Relaxed structures: P-3m1 Ta2C(0001) on P4/mmm TlAlF4(001)

10 cells of Ta2C(0001) on 6 of TlAlF4(001), with [1-100] along [110]; the film is strained by −0.9% and −4.7% in the plane and +2.1% along its normal. The learned potential PET-MAD placed the film on the substrate, for up to three pairs of terminations. DFT then relaxed up to 6 Å on each side of the interface, with the rest of the substrate held and the rest of the film rigid, and the same atoms of each slab alone.

The interface (18 Al, 30 C, 72 F, 60 Ta and 18 Tl atoms), relaxed in r2SCAN+rVV10:
198
Lattice="3.623 3.623 0 -10.8689 10.8689 0 0 0 48" pbc="T T F"
Tl -3.619 3.625 7.344
Tl -7.242 7.248 7.344
Tl -10.865 10.871 7.344
F 1.804 1.823 8.234
F -1.819 5.446 8.234
F 1.816 5.413 8.235
F -1.807 9.036 8.235
F -5.442 9.069 8.234
F -5.429 12.659 8.235
F 0.002 1.495 10.007
Al -1.81 1.812 9.999
Al 1.813 1.812 9.998
F -1.52 3.623 9.997
F 1.514 3.623 10.033
F -3.621 5.118 10.007
Al -5.433 5.435 9.999
Al -1.81 5.435 9.998
F 0.002 5.756 9.99
F -5.143 7.246 9.997
F -2.109 7.246 10.033
F -7.244 8.741 10.007
Al -9.055 9.058 9.999
Al -5.433 9.058 9.998
F -3.621 9.379 9.99
F -8.766 10.869 9.997
F -5.732 10.869 10.033
F -7.244 13.002 9.99
F -1.814 1.827 11.766
F -1.799 5.423 11.765
F -5.437 5.45 11.766
F -5.422 9.046 11.765
F -9.06 9.073 11.766
F -9.045 12.669 11.765
Tl 0 0 13.135
Tl -3.623 3.623 13.135
Tl 0 3.623 13.135
Tl -7.246 7.246 13.135
Tl -3.623 7.246 13.135
Tl -7.246 10.869 13.135
F -1.812 1.812 14.494
F 1.812 1.811 14.494
F -5.435 5.434 14.494
F -1.812 5.434 14.494
F -9.057 9.057 14.494
F -5.434 9.057 14.494
Al -1.812 1.812 16.266
F 0 1.811 16.266
Al 1.812 1.811 16.266
F -1.812 3.623 16.266
F 1.811 3.623 16.266
Al -5.435 5.434 16.266
F -3.623 5.434 16.266
Al -1.812 5.434 16.266
F 0 5.434 16.266
F -5.434 7.246 16.266
F -1.812 7.246 16.266
Al -9.057 9.057 16.266
F -7.246 9.057 16.266
Al -5.434 9.057 16.266
F -3.623 9.057 16.266
F -9.057 10.869 16.266
F -5.435 10.869 16.266
F -7.246 12.68 16.266
F -1.812 1.812 18.039
F 1.812 1.811 18.039
F -5.435 5.434 18.039
F -1.812 5.434 18.039
F -9.057 9.057 18.039
F -5.434 9.057 18.039
Tl 0 0 19.398
Tl -3.623 3.623 19.398
Tl 0 3.623 19.398
Tl -7.246 7.246 19.398
Tl -3.623 7.246 19.398
Tl -7.246 10.869 19.398
F 1.652 5.358 20.699
F -1.678 5.495 20.745
F -1.925 8.949 20.756
F -5.356 9.105 20.767
F -8.834 12.537 20.839
F -5.63 12.693 20.894
F -0.003 2.101 22.242
F -2.088 3.597 22.358
F 2.116 3.616 22.443
F -3.625 5.717 22.376
F -5.726 7.224 22.405
Al -1.801 5.405 22.5
Al 1.818 5.415 22.457
Al -5.438 9.027 22.527
Al -1.815 9.033 22.517
F -7.258 9.338 22.462
Al 1.785 1.822 22.582
F 0.015 5.097 22.644
F -1.526 7.222 22.6
F -3.629 8.719 22.641
F -5.198 10.846 22.606
Al -5.459 12.677 22.645
F -9.328 10.876 22.732
F -7.278 12.399 22.892
F -1.625 1.865 24.21
F -1.935 5.293 24.238
F 1.456 2.041 24.309
F -5.348 5.545 24.271
F -5.502 8.943 24.297
F -8.871 9 24.394
Tl -3.597 7.075 25.202
Tl -7.112 10.675 25.197
Tl -0.193 3.528 25.297
Ta -1.483 1.546 27.938
Ta -3.653 3.724 27.94
Ta -0.747 4.444 27.939
Ta -5.832 5.894 27.95
Ta 1.427 2.264 27.951
Ta -2.939 6.633 27.956
Ta -8.008 8.066 27.956
Ta -5.111 8.797 27.956
Ta -10.179 10.244 27.955
Ta -7.28 10.967 27.971
C 0.202 1.059 29.21
C -1.97 3.229 29.201
C 0.933 3.953 29.203
C -4.147 5.403 29.209
C -1.242 6.135 29.201
C -6.321 7.578 29.216
C -3.424 8.311 29.214
C -8.497 9.748 29.221
C -5.589 10.476 29.222
C -7.768 12.659 29.221
Ta -0.286 2.746 30.474
Ta 2.609 3.471 30.481
Ta -2.458 4.916 30.473
Ta 0.439 5.64 30.472
Ta -4.633 7.089 30.479
Ta -1.736 7.813 30.479
Ta -6.809 9.262 30.484
Ta -3.908 9.987 30.486
Ta -8.984 11.438 30.484
Ta -6.086 12.161 30.486
Ta 1.364 2.218 32.949
Ta -0.81 4.392 32.949
Ta 2.088 5.117 32.949
Ta -2.984 6.566 32.949
Ta -0.085 7.29 32.949
Ta -5.158 8.74 32.949
Ta -2.259 9.464 32.949
Ta -7.331 10.913 32.949
Ta -4.433 11.638 32.949
Ta -6.607 13.812 32.949
C 0.152 1.008 34.237
C -2.022 3.182 34.237
C 0.876 3.906 34.237
C -4.196 5.356 34.237
C -1.298 6.08 34.237
C -6.37 7.529 34.237
C -3.471 8.254 34.237
C -8.543 9.703 34.237
C -5.645 10.428 34.237
C -7.819 12.602 34.237
Ta -0.334 2.696 35.526
Ta 2.565 3.42 35.526
Ta -2.507 4.87 35.526
Ta 0.391 5.594 35.526
Ta -4.681 7.043 35.526
Ta -1.783 7.768 35.526
Ta -6.855 9.217 35.526
Ta -3.956 9.942 35.526
Ta -9.029 11.391 35.526
Ta -6.13 12.116 35.526
Ta 1.322 2.172 37.969
Ta -0.852 4.346 37.969
Ta 2.047 5.071 37.969
Ta -3.026 6.52 37.969
Ta -0.127 7.245 37.969
Ta -5.199 8.694 37.969
Ta -2.301 9.418 37.969
Ta -7.373 10.868 37.969
Ta -4.475 11.592 37.969
Ta -6.648 13.766 37.969
C 0.109 0.962 39.266
C -2.064 3.136 39.266
C 0.834 3.86 39.266
C -4.238 5.309 39.266
C -1.34 6.034 39.266
C -6.412 7.483 39.266
C -3.514 8.208 39.266
C -8.586 9.657 39.266
C -5.688 10.382 39.266
C -7.861 12.555 39.266
Ta -0.375 2.654 40.564
Ta 2.523 3.378 40.564
Ta -2.549 4.827 40.564
Ta 0.349 5.552 40.564
Ta -4.723 7.001 40.564
Ta -1.824 7.726 40.564
Ta -6.896 9.175 40.564
Ta -3.998 9.9 40.564
Ta -9.07 11.349 40.564
Ta -6.172 12.073 40.564

The strained slab of P-3m1 Ta2C(0001) alone (30 C and 60 Ta atoms), relaxed in r2SCAN+rVV10:
90
Lattice="3.623 3.623 0 -10.8689 10.8689 0 0 0 25.92" pbc="T T F"
Ta -1.477 1.509 6.68
Ta 1.421 2.234 6.68
Ta -3.651 3.683 6.68
Ta -0.753 4.408 6.68
Ta -5.825 5.857 6.68
Ta -2.927 6.581 6.68
Ta -7.999 8.03 6.68
Ta -5.101 8.755 6.68
Ta -10.172 10.204 6.68
Ta -7.274 10.929 6.68
C 0.211 1.023 7.938
C -1.963 3.197 7.938
C 0.935 3.922 7.938
C -4.137 5.371 7.938
C -1.239 6.096 7.938
C -6.311 7.545 7.938
C -3.412 8.269 7.938
C -8.485 9.719 7.938
C -5.586 10.443 7.938
C -7.76 12.617 7.938
Ta -0.278 2.709 9.206
Ta 2.62 3.433 9.206
Ta -2.452 4.882 9.206
Ta 0.447 5.607 9.206
Ta -4.625 7.056 9.206
Ta -1.727 7.781 9.206
Ta -6.799 9.23 9.206
Ta -3.901 9.955 9.206
Ta -8.973 11.404 9.206
Ta -6.075 12.128 9.206
Ta 1.367 2.179 11.672
Ta -0.807 4.353 11.672
Ta 2.092 5.078 11.672
Ta -2.98 6.527 11.672
Ta -0.082 7.251 11.672
Ta -5.154 8.701 11.672
Ta -2.256 9.425 11.672
Ta -7.328 10.874 11.672
Ta -4.43 11.599 11.672
Ta -6.603 13.773 11.672
C 0.155 0.969 12.961
C -2.019 3.143 12.961
C 0.88 3.867 12.961
C -4.192 5.317 12.961
C -1.294 6.041 12.961
C -6.366 7.49 12.961
C -3.468 8.215 12.961
C -8.54 9.664 12.961
C -5.642 10.389 12.961
C -7.815 12.563 12.961
Ta -0.33 2.657 14.249
Ta 2.568 3.381 14.249
Ta -2.504 4.831 14.249
Ta 0.394 5.555 14.249
Ta -4.678 7.005 14.249
Ta -1.779 7.729 14.249
Ta -6.851 9.178 14.249
Ta -3.953 9.903 14.249
Ta -9.025 11.352 14.249
Ta -6.127 12.077 14.249
Ta 1.325 2.133 16.692
Ta -0.848 4.307 16.692
Ta 2.05 5.032 16.692
Ta -3.022 6.481 16.692
Ta -0.124 7.206 16.692
Ta -5.196 8.655 16.692
Ta -2.298 9.379 16.692
Ta -7.37 10.829 16.692
Ta -4.471 11.553 16.692
Ta -6.645 13.727 16.692
C 0.113 0.923 17.989
C -2.061 3.097 17.989
C 0.837 3.821 17.989
C -4.235 5.27 17.989
C -1.337 5.995 17.989
C -6.409 7.444 17.989
C -3.51 8.169 17.989
C -8.582 9.618 17.989
C -5.684 10.343 17.989
C -7.858 12.516 17.989
Ta -0.372 2.615 19.288
Ta 2.527 3.339 19.288
Ta -2.545 4.788 19.288
Ta 0.353 5.513 19.288
Ta -4.719 6.962 19.288
Ta -1.821 7.687 19.288
Ta -6.893 9.136 19.288
Ta -3.995 9.861 19.288
Ta -9.067 11.31 19.288
Ta -6.168 12.034 19.288
